Relaxed surfaces of CsSbTi2O6 (P-1)

Miller indices refer to the conventional cell with roughly a = 5.2 Å, b = 9.2 Å, c = 8.4 Å, alpha = 83.2°, beta = 109.3°, gamma = 90.0°. A slab's termination, or an adsorbate's site, needn't be the most stable one. Unless it was free, the lattice is the bulk crystal's, which may come from another functional.

A (001) slab (4 Cs, 24 O, 4 Sb and 8 Ti atoms), relaxed in r2SCAN:
40
Lattice="5.2112 0 0 0.0618 9.2086 0 0 0 29.6496" pbc="T T F"
Cs 4.047 2.312 8.287
Sb 1.38 6.979 9.323
O 1.676 2.319 9.909
O 4.987 4.398 9.904
O 4.956 0.297 9.995
O 2.254 5.47 10.237
O 4.912 6.961 10.334
O 2.292 8.437 10.287
Ti 1.18 0.807 10.948
Ti 1.182 3.867 10.892
Ti 4.069 5.438 11.337
Ti 4.115 8.472 11.43
O 0.387 2.342 11.992
O 2.999 3.836 11.982
O 2.998 0.872 12.077
O 0.259 4.867 12.316
O 3.574 6.936 12.382
O 0.333 8.979 12.402
Sb 3.896 2.396 12.958
Cs 1.226 6.757 14.111
Cs 1.267 1.013 15.538
Sb 3.809 5.373 16.692
O 2.222 7.999 17.248
O 4.131 0.833 17.268
O 2.234 2.902 17.334
O 4.707 6.897 17.573
O 4.705 3.933 17.668
O 2.106 5.427 17.658
Ti 3.651 8.506 18.219
Ti 3.636 2.331 18.312
Ti 1.314 6.962 18.702
Ti 1.311 3.902 18.758
O 2.793 0.809 19.316
O 0.24 2.3 19.412
O 0.263 8.54 19.363
O 2.718 3.371 19.746
O 0.818 5.451 19.741
O 2.749 7.473 19.655
Sb 1.114 0.79 20.327
Cs 3.658 5.457 21.363
